Relaxed crystal structures

Zr3Mn2Ni4 (P-1), relaxed in r2SCAN:
{"group": "P-1", "cell": {"a": 5.016, "b": 4.973, "c": 12.206, "alpha": 89.2, "beta": 90.54, "gamma": 119.86}, "sites": [["Zr", "2i", 0.1522, 0.8333, 0.7887], ["Zr", "2i", 0.1676, 0.8325, 0.5395], ["Zr", "2i", 0.4875, 0.4979, 0.8738], ["Mn", "1a", 0, 0, 0], ["Mn", "1d", 0.5, 0, 0], ["Mn", "2i", 0.3371, 0.6671, 0.3331], ["Ni", "1c", 0, 0.5, 0], ["Ni", "1h", 0.5, 0.5, 0.5], ["Ni", "2i", 0.1701, 0.8365, 0.1673], ["Ni", "2i", 0.1638, 0.3342, 0.6645], ["Ni", "2i", 0.3373, 0.1664, 0.3348]]}

Mn5Ni8Sn3 (R-3m), relaxed in r2SCAN:
{"group": "R-3m", "cell": {"a": 4.217, "c": 41.653}, "sites": [["Mn", "3a", 0, 0, 0], ["Mn", "6c", 0, 0, 0.1246], ["Mn", "6c", 0, 0, 0.3737], ["Ni", "6c", 0, 0, 0.0599], ["Ni", "6c", 0, 0, 0.1878], ["Ni", "6c", 0, 0, 0.314], ["Ni", "6c", 0, 0, 0.4374], ["Sn", "3b", 0, 0, 0.5], ["Sn", "6c", 0, 0, 0.2506]]}

Mn5Ni8Sn3 (Pm-3m), relaxed in r2SCAN:
{"group": "Pm-3m", "cell": {"a": 5.98}, "sites": [["Mn", "1a", 0, 0, 0], ["Mn", "1b", 0.5, 0.5, 0.5], ["Mn", "3d", 0.5, 0, 0], ["Ni", "8g", 0.2427, 0.2427, 0.2427], ["Sn", "3c", 0, 0.5, 0.5]]}

Mn5Ni8Ge3 (Pm-3m), relaxed in r2SCAN:
{"group": "Pm-3m", "cell": {"a": 5.793}, "sites": [["Mn", "1a", 0, 0, 0], ["Mn", "1b", 0.5, 0.5, 0.5], ["Mn", "3d", 0.5, 0, 0], ["Ni", "8g", 0.2518, 0.2518, 0.2518], ["Ge", "3c", 0, 0.5, 0.5]]}

MnNi3Ga (C2/m), relaxed in r2SCAN:
{"group": "C2/m", "cell": {"a": 7.708, "b": 3.711, "c": 16.302, "beta": 94.37}, "sites": [["Ga", "2a", 0, 0, 0], ["Ga", "2c", 0, 0, 0.5], ["Ga", "4i", 0.2153, 0, 0.2948], ["Mn", "4i", 0.3931, 0, 0.1031], ["Mn", "4i", 0.609, 0, 0.3986], ["Ni", "4i", 0.804, 0, 0.1984], ["Ni", "4i", 0.6942, 0, 0.0504], ["Ni", "4i", 0.097, 0, 0.1513], ["Ni", "4i", 0.5111, 0, 0.249], ["Ni", "4i", 0.9119, 0, 0.3471], ["Ni", "4i", 0.3049, 0, 0.4489]]}
